Relaxed structures: amorphous In59Ga30Ge11 oxide

A learned potential made each cell by melting and quenching, and DFT then relaxed it at 0 K.

A cell of the glass, with its volume free (Ga12Ge4In24O62), relaxed in r2SCAN+rVV10:
102
Lattice="10.9217 0 0 0 10.9217 0 0 0 10.9217" pbc="T T T"
In 3.735 1.543 0.325
In 9.433 4.805 0.35
O 5.692 4.923 0.512
In 8.342 1.575 0.566
O 1.797 9.173 0.74
O 4.491 7.83 0.892
O 0.337 3.95 0.974
In 5.712 9.835 0.979
O 2.32 6.088 1.244
In 8.971 7.904 1.214
O 6.984 8.223 1.217
O 5.448 2.037 1.501
O 2.771 3.044 1.533
O 7.979 3.381 1.711
In 0.79 2.051 1.804
O 9.89 6.219 1.831
Ga 6.101 3.745 1.88
O 3.937 10.881 2.105
Ge 2.511 9.84 2.219
O 9.757 1.32 2.283
In 4.035 6.55 2.529
In 0.717 5.531 2.62
O 6.521 10.777 2.723
O 1.324 0.114 2.751
O 9.262 9.104 3.049
O 4.955 4.593 3.089
Ga 5.187 1.148 3.252
Ga 2.988 3.663 3.308
O 2.852 8.527 3.312
O 1.031 3.404 3.59
In 8.519 2.385 3.673
O 2.621 5.454 3.828
Ga 7.676 9.956 3.813
In 10.552 10.627 3.829
O 5.322 7.486 3.919
O 6.503 2.479 3.987
O 3.943 2.379 4.184
O 0.116 6.61 4.326
O 8.608 0.428 4.698
O 7.907 5.993 4.747
O 4.92 0.018 4.936
Ga 5.314 3.571 4.915
O 9.433 3.615 4.987
In 9.479 7.764 5.006
In 4.054 8.93 5.025
Ge 6.282 6.592 5.137
O 7.561 8.739 5.148
O 0.162 1.191 5.279
Ga 0.333 3.149 5.371
In 1.636 6.091 5.614
O 10.709 9.393 5.71
O 5.398 5.181 5.762
O 2.42 10.071 6.022
O 1.948 2.601 6.226
Ga 9.05 5.096 6.178
O 2.956 7.643 6.256
Ga 1.729 0.791 6.462
Ge 4.93 0.845 6.52
O 5.643 7.622 6.49
In 9.686 0.303 6.638
O 5.235 2.572 6.612
O 0.071 4.713 6.56
O 8.828 7.004 6.899
Ga 1.4 8.748 6.95
O 2.798 5.048 7.054
In 7.12 8.86 7.226
O 0.623 7.122 7.357
O 5.66 10.457 7.456
O 3.462 0.931 7.616
O 9.293 2.106 7.664
O 8.104 4.629 7.699
In 4.211 6.471 7.661
In 3.195 3.146 7.783
O 0.58 0.436 7.939
O 8.611 10.122 7.9
Ga 0.97 5.424 8.276
Ge 8.176 3.134 8.533
In 3.936 9.968 8.657
O 1.941 9.146 8.836
O 5.634 5.613 8.879
In 9.211 7.033 8.922
O 1.364 3.568 8.97
O 4.443 8.02 9.127
In 0.014 2.044 9.219
O 7.382 8.36 9.239
O 6.7 2.669 9.348
O 2.489 5.963 9.415
O 10.572 5.642 9.567
Ga 8.482 9.96 9.742
O 3.904 3.197 9.807
Ga 5.572 4.063 9.804
O 9.186 3.078 10.073
In 0.657 10.188 10.144
O 9.838 0.475 10.253
O 9.887 8.731 10.332
In 6.149 7 10.495
In 2.794 7.642 10.549
O 4.439 10.72 10.459
O 8.151 6.264 10.614
O 1.523 1.189 10.819
In 2.189 4.403 10.824
O 7.335 10.837 10.888

A cell of the glass, with its volume free (Ga11Ge5In23O61), relaxed in r2SCAN+rVV10:
100
Lattice="10.8833 0 0 0 10.8833 0 0 0 10.8833" pbc="T T T"
O 1.313 4.142 0.137
O 1.021 1.589 0.22
O 9.356 2.755 0.413
O 5.698 0.345 0.467
In 1.888 8.269 0.641
In 7.056 9.54 0.588
O 8.069 5.218 1.073
O 5.265 8.618 1.114
O 9.019 9.944 1.093
Ga 0.165 3.041 1.177
Ga 4.262 2.79 1.428
Ge 9.617 6.245 1.399
O 2.323 10.045 1.436
In 4.968 6.643 1.701
O 0.267 7.444 1.735
In 4.331 10.359 1.82
In 7.827 3.213 1.863
In 1.875 5.366 1.885
O 10.385 0.832 2.058
O 3.789 4.503 2.097
O 10.566 4.874 2.091
O 2.985 7.136 2.113
O 5.863 3.086 2.298
O 3.565 1.386 2.353
In 1.533 0.783 2.494
O 8.844 7.222 2.675
Ge 8.932 10.823 2.668
O 1.065 2.848 2.806
O 7.234 9.877 2.91
O 7.997 1.429 2.963
O 5.878 6.074 3.524
In 10.624 8.22 3.615
O 8.49 4.06 3.761
In 4.991 4.155 3.902
O 4.663 9.872 3.905
O 1.59 5.219 3.994
In 7.918 6.08 4.109
O 9.616 9.974 4.095
In 10.696 3.828 4.153
O 1.418 10.349 4.203
Ge 6.344 9.941 4.414
In 7.84 2.296 4.901
O 9.917 2.007 5.149
Ge 2.444 6.274 5.133
O 1.092 7.567 5.118
O 5.834 2.807 5.223
O 9.421 7.363 5.306
In 2.987 9.578 5.282
O 6.753 8.461 5.362
O 6.792 0.364 5.545
O 3.932 5.101 5.47
O 3.636 7.619 5.466
In 10.867 0.153 5.619
O 10.08 4.821 6.001
O 7.134 5.579 5.975
In 5.421 6.746 6.115
O 1.264 1.87 6.202
O 3.962 0.214 6.331
Ga 8.399 8.584 6.28
Ga 10.855 6.55 6.376
Ga 5.331 1.513 6.464
O 1.769 5.612 6.678
O 9.26 10.126 6.809
O 8.211 2.856 6.99
O 1.486 9.986 7.023
Ga 2.676 1.263 7.144
Ga 3.047 4.283 7.152
Ga 8.292 4.725 7.151
O 3.921 2.662 7.251
In 10.639 2.91 7.277
In 8.264 0.793 7.813
O 8.252 7.605 7.821
O 5.426 7.707 8.008
O 6.183 1.187 8.108
O 0.173 7.134 8.113
O 4.12 5.302 8.235
O 1.636 3.627 8.432
O 9.793 4.484 8.495
O 10.149 1.35 8.575
O 7.161 5.215 8.704
Ge 1.623 10.048 8.787
O 2.3 0.832 8.921
Ga 6.838 7.075 9.043
In 3.809 7.174 9.216
In 0.75 5.441 9.328
In 9.651 8.119 9.323
O 2.827 9.02 9.535
In 5.284 4.297 9.6
O 0.167 9.681 9.796
O 7.966 0.219 9.853
Ga 6.376 1.271 9.956
Ga 2.123 2.547 9.955
In 8.529 4.347 10.108
O 7.786 7.975 10.337
O 6.768 3.047 10.391
O 2.195 6.546 10.359
O 3.93 2.854 10.468
O 5.328 6.232 10.508
O 9.973 6.304 10.52
In 9.993 0.609 10.657

A cell of the glass, with its volume free (Ga12Ge4In22O59), relaxed in r2SCAN+rVV10:
97
Lattice="10.8549 0 0 0 10.8549 0 0 0 10.8549" pbc="T T T"
O 5.615 0.607 0.166
O 6.8 5.262 0.2
O 0.671 0.721 0.345
O 1.693 3.241 0.323
O 9.922 9.005 0.27
O 3.928 6.344 0.553
O 4.904 8.749 0.841
O 9.678 3.865 0.886
O 8.256 0.778 1.237
In 3.044 4.634 1.248
Ge 10.785 5.237 1.207
O 7.526 8.032 1.253
Ga 1.999 1.51 1.42
In 10.155 10.83 1.554
O 6.386 3.173 1.747
In 5.427 7.066 1.927
In 4.952 10.405 1.99
In 7.895 4.754 2.051
O 9.538 6.177 2.055
O 2.933 0 2.207
O 1.207 4.969 2.386
O 3.024 2.743 2.53
Ga 8.954 7.927 2.45
Ga 7.471 1.739 2.56
O 0.644 1.345 2.89
O 10.133 9.337 2.871
O 4.335 4.892 3.034
O 5.805 1.129 3.149
O 6.762 6.074 3.202
O 8.259 3.124 3.518
In 4.873 2.966 3.561
O 3.955 7.51 3.619
O 5.877 9.415 3.692
In 1.367 3.403 3.828
In 1.977 0.093 4.071
O 8.335 0.681 4.149
O 8.622 7.91 4.257
Ga 3.744 5.891 4.479
Ga 4.446 8.797 4.854
In 9.665 9.743 4.851
In 6.294 0.156 5.03
Ge 9.045 2.203 4.956
O 10.521 3.17 4.954
O 2.241 5.039 5.111
In 7.055 6.914 5.089
O 3.907 10.573 5.134
O 0.893 9.587 5.187
O 2.159 1.96 5.258
O 5.276 2.297 5.555
O 5.063 5.891 5.866
O 5.83 8.314 6.135
O 9.871 0.919 6.159
O 8.205 3.151 6.267
O 3.293 8.016 6.357
In 3.681 1.293 6.577
O 8.731 9.039 6.582
O 8.388 6.121 6.655
In 0.669 2.075 6.768
O 7.077 0.582 6.874
Ga 9.244 4.49 7.025
In 1.696 5.452 7.071
Ge 4.735 7.184 7.128
In 1.586 9.036 7.092
O 0.159 4.141 7.282
O 2.031 0.275 7.444
Ga 9.393 7.553 7.356
In 6.568 2.515 7.502
O 0.38 7.137 7.486
O 2.88 3.519 7.924
In 8.808 10.683 7.859
O 5.994 4.443 8.099
O 3.37 6.176 8.163
O 4.812 1.534 8.304
O 10.669 9.614 8.361
Ga 4.263 4.588 8.592
O 5.619 7.147 8.695
O 8.847 4.422 8.83
O 0.759 2.105 8.877
O 4.397 9.665 8.863
In 7.297 5.823 9.1
O 8.784 7.392 9.183
O 9.165 1.151 9.444
In 1.2 10.813 9.414
O 2.003 8.692 9.463
O 7.484 10.008 9.51
Ge 4.586 0.339 9.597
Ga 2.442 2.719 9.577
O 6.976 2.482 9.706
In 0.161 7.792 9.807
In 9.97 2.989 9.86
In 3.931 7.96 10.037
O 3.026 1.011 10.218
O 4.211 3.765 10.315
Ga 7.502 0.82 10.374
Ga 8.181 8.678 10.523
O 0.61 5.952 10.633
Ga 6.009 3.557 10.817

A cell of the glass, with its volume free (Ga12Ge4In24O62), relaxed in r2SCAN+rVV10:
102
Lattice="10.862 0 0 0 10.862 0 0 0 10.862" pbc="T T T"
O 0.417 9.419 0.037
O 4.269 2.627 0.164
O 1.665 4.023 0.417
In 7.726 5.714 0.405
Ga 7.49 0.174 0.55
In 4.102 0.613 0.671
In 9.233 2.846 0.682
Ga 0.517 0.267 0.764
In 5.955 8.401 0.756
O 6.509 4.068 1.224
O 0.914 6.519 1.173
In 2.096 8.353 1.218
O 9.244 6.862 1.37
O 7.933 9.342 1.398
O 2.252 10.845 1.492
O 4.153 8.496 1.842
O 8.236 1.373 1.939
O 6.594 6.779 1.924
Ga 2.113 3.954 2.179
O 5.315 0.913 2.324
Ge 10.523 5.908 2.311
O 9.789 4.219 2.354
O 10.674 10.809 2.423
In 6.527 2.555 2.748
In 5.355 5.351 2.779
O 3.778 3.94 3.01
In 8.297 7.951 3.012
O 1.425 2.508 3.239
Ga 9.114 0.332 3.28
O 2.03 8.467 3.318
O 1.121 5.144 3.394
In 1.614 0.307 3.52
Ga 3.978 8.313 3.729
O 10.139 6.912 3.758
O 6.7 4.243 3.95
Ga 5.078 0.38 4.123
O 8.398 9.764 4.083
O 4.482 6.576 4.186
In 10.664 3.445 4.319
O 3.359 0.952 4.473
O 6.585 1.396 4.533
O 9.74 1.527 4.53
O 5.236 9.471 4.51
In 1.231 6.935 4.628
O 7.297 7.313 4.706
In 2.986 3.056 4.853
O 0.977 10.32 5.285
In 7.722 5.464 5.366
O 9.107 3.964 5.613
O 2.93 7.833 5.591
In 8.116 2.077 5.738
In 7.339 9.166 5.792
O 1.142 3.23 6.033
O 2.864 4.99 6.012
Ga 4.137 6.337 6.035
O 4.397 2.56 6.319
Ga 2.215 9.373 6.269
O 5.78 5.24 6.445
O 0.427 6.089 6.434
O 9.28 8.579 6.562
O 8.266 0.203 6.704
In 10.285 10.38 6.694
Ge 1.4 4.699 7.129
Ge 5.478 3.651 7.164
O 7.11 3.026 7.328
O 3.421 10.221 7.291
O 8.428 6.08 7.384
Ga 10.133 7.242 7.441
O 0.905 8.655 7.43
O 6.401 8.657 7.516
O 4.376 6.783 7.827
In 3.671 1.348 8.038
O 0.568 0.38 8.218
O 5.666 0.702 8.253
O 9.373 2.238 8.316
In 8.783 4.237 8.339
O 0.134 4.203 8.382
In 6.574 6.786 8.392
In 7.693 0.973 8.609
O 4.752 3.454 8.748
O 2.268 5.37 8.734
In 5.019 9.651 8.711
Ga 0.324 2.13 8.845
O 2.191 2.573 8.822
In 1.623 9.597 9.116
O 10.28 7.167 9.29
Ge 3.612 6.642 9.44
O 6.889 4.862 9.453
O 3.288 10.72 9.753
O 4.916 7.887 9.879
Ga 3.094 3.783 10.026
O 2.304 7.726 10.026
O 8.63 10.534 9.992
In 0.546 5.592 10.13
O 7.494 7.522 10.165
Ga 5.898 3.41 10.364
O 7.33 2.079 10.467
O 9.412 4.596 10.463
O 4.075 5.375 10.586
In 9.271 8.57 10.572
O 10.838 1.767 10.756
O 5.827 10.382 10.843

A cell of the glass, with its volume free (Ga12Ge4In22O59), relaxed in r2SCAN+rVV10:
97
Lattice="10.7128 0 0 0 10.7128 0 0 0 10.7128" pbc="T T T"
Ge 4.504 2.512 0.108
O 10.001 9.358 0.141
Ga 1.365 2.508 0.202
O 5.103 0.862 0.425
O 6.958 8.807 0.385
In 6.981 4.839 0.545
O 10.55 1.491 0.562
O 7.939 0.647 0.671
O 0.886 4.209 0.698
O 1.323 7.23 0.723
Ga 5.353 7.907 0.945
O 2.986 2.172 1.047
O 5.32 3.65 1.143
Ga 8.793 2.241 1.178
O 1.914 10.057 1.336
O 8.348 6.21 1.361
O 5.653 6.272 1.69
In 3.672 0.259 1.924
In 10.613 10.388 1.883
O 4.941 9.335 2.121
In 6.962 10.127 2.184
O 7.982 3.458 2.303
Ge 1.229 4.523 2.383
O 2.629 5.531 2.659
In 1.299 7.393 2.775
O 9.489 1.151 2.928
In 4.658 4.905 2.878
O 1.235 2.915 3.121
O 0.056 5.626 3.106
O 10.452 8.717 3.055
In 8.58 5.367 3.246
O 7.432 8.521 3.454
O 6.449 0.896 3.629
O 3.093 0.537 3.927
Ga 10.394 2.323 4.018
In 7.262 2.75 4.223
O 6.609 4.734 4.164
O 2.542 8.242 4.177
O 4.331 3.48 4.408
O 4.535 6.233 4.613
O 9.325 3.686 4.652
In 9.173 8.415 4.663
In 6.136 7.551 4.845
Ge 3.19 9.724 4.819
In 2.558 2.543 4.915
O 8.864 6.417 5.042
O 4.858 9.265 5.171
O 0.611 1.638 5.434
In 6.386 0.047 5.525
O 1.731 4.446 5.59
In 2.793 6.401 5.736
Ga 5.308 4.73 5.752
In 10.415 5.168 5.881
O 7.959 1.496 5.979
O 0.81 6.999 5.953
O 7.382 8.953 6.005
O 10.098 9.566 6.029
O 2.492 10.041 6.422
O 6.006 3.163 6.577
O 6.229 6.286 6.588
In 9.879 0.787 6.661
O 5.023 0.424 7.012
O 3.015 2.121 6.991
O 3.898 5.043 7.119
In 0.933 8.697 7.118
O 3.471 7.782 7.367
Ga 7.616 2.584 7.603
Ga 4.192 9.51 7.621
Ga 4.877 2.158 7.718
O 8.248 4.378 7.746
O 0.195 4.5 7.807
Ga 7.466 8.786 7.816
In 2.198 3.947 7.86
Ga 7.259 5.879 8.026
Ga 2.111 0.868 8.107
O 0.509 10.626 8.18
O 9.363 2.081 8.317
O 5.774 9.058 8.548
O 8.213 10.32 8.472
O 8.28 7.347 8.57
In 4.256 6.407 8.794
O 6.432 1.87 8.854
Ga 9.61 4.062 9.043
O 1.05 7.854 8.999
O 3.176 10.362 9.032
O 1.455 2.317 9.123
O 4.088 3.029 9.222
O 2.406 5.429 9.41
O 6.117 5.643 9.468
In 9.726 0.359 9.652
In 6.515 10.687 9.795
O 10.018 5.85 9.906
Ge 0.983 6.299 9.956
In 2.259 8.924 10.348
O 4.021 7.793 10.396
O 8.546 3.512 10.479
In 8.831 7.639 10.67

A cell of the glass, with its volume free (Ga11Ge5In23O61), relaxed in r2SCAN+rVV10:
100
Lattice="10.832 0 0 0 10.832 0 0 0 10.832" pbc="T T T"
In 10.468 7.747 0.106
Ga 2.009 9.781 0.098
Ga 4.737 0.42 0.239
Ge 4.224 5.966 0.306
Ga 3.103 2.845 0.409
O 0.854 0.514 0.622
O 4.318 4.233 0.57
In 7.73 5.966 0.659
O 5.908 9.853 0.743
O 9.335 9.958 0.803
O 10.385 3.95 0.969
Ge 0.109 2.216 1.166
O 7.531 3.878 1.23
O 3.409 10.239 1.155
In 7.571 0.054 1.411
O 1.157 8.557 1.356
O 4.356 1.779 1.596
O 9.64 6.522 1.706
O 1.778 2.74 1.766
O 4.1 6.928 1.773
In 5.749 3.192 2.121
Ge 10.642 5.167 2.209
O 7.056 7.1 2.215
In 5.494 8.476 2.257
In 10.717 10.247 2.395
O 1.488 5.608 2.453
O 10.122 1.569 2.635
O 7.13 1.553 2.766
In 2.355 7.611 2.776
In 3.411 0.403 3.008
O 4.176 4.363 3.223
Ga 8.339 7.951 3.229
O 7.218 9.552 3.17
In 8.515 2.943 3.394
O 3.896 9.055 3.45
In 2.234 3.85 3.635
O 9.971 8.766 3.605
O 1.556 10.397 3.552
O 10.046 4.371 3.673
O 6.717 4.207 3.797
O 4.943 0.763 4.381
Ge 5.282 4.993 4.43
O 2.701 1.984 4.492
O 5.245 6.675 4.769
O 2.346 7.302 4.815
O 8.336 7.2 4.897
In 6.704 10.704 4.915
In 1.263 0.579 5.279
O 1.445 4.826 5.316
O 8.565 2.867 5.5
In 3.843 8.707 5.511
In 10.409 3.951 5.822
In 9.685 8.57 5.773
Ga 4.064 1.372 5.938
O 4.939 4 5.878
O 8.472 10.499 5.891
O 5.794 9.103 5.969
O 0.165 2.001 6.143
In 6.748 7.225 6.216
Ge 1.755 6.425 6.26
O 2.995 10.615 6.328
O 0.179 9.988 6.475
O 0.087 6.899 6.636
O 5.833 1.359 6.748
In 6.912 3.291 6.704
In 9.552 0.929 7.149
O 7.522 5.302 7.093
O 2.722 7.891 7.211
O 3.129 2.426 7.268
Ga 3.92 4.113 7.458
O 8.464 7.884 7.51
O 2.488 5.309 7.614
O 5.405 6.731 7.784
O 10.515 4.316 7.858
In 1.6 9.589 7.906
O 8.05 2.177 8.191
In 9.349 6.052 8.191
In 6.612 0.58 8.522
O 5.427 3.871 8.502
O 0.703 0.769 8.613
Ga 2.177 1.848 8.747
Ga 6.352 5.452 8.748
O 6.145 9.403 8.848
Ga 1.146 4.89 8.933
In 4.304 8.059 8.855
O 8.782 10.506 8.888
Ga 7.901 8.827 9.007
O 3.113 9.666 9.385
O 8.016 4.968 9.615
O 0.128 6.223 9.634
O 0.467 9.276 9.741
O 1.884 3.421 9.776
O 3.55 1.476 9.992
O 3.131 6.64 9.986
Ga 10.259 0.065 10.085
In 8.043 2.947 10.202
O 8.508 7.587 10.209
O 6.538 1.325 10.525
O 5.839 6.323 10.458
O 9.713 1.808 10.674
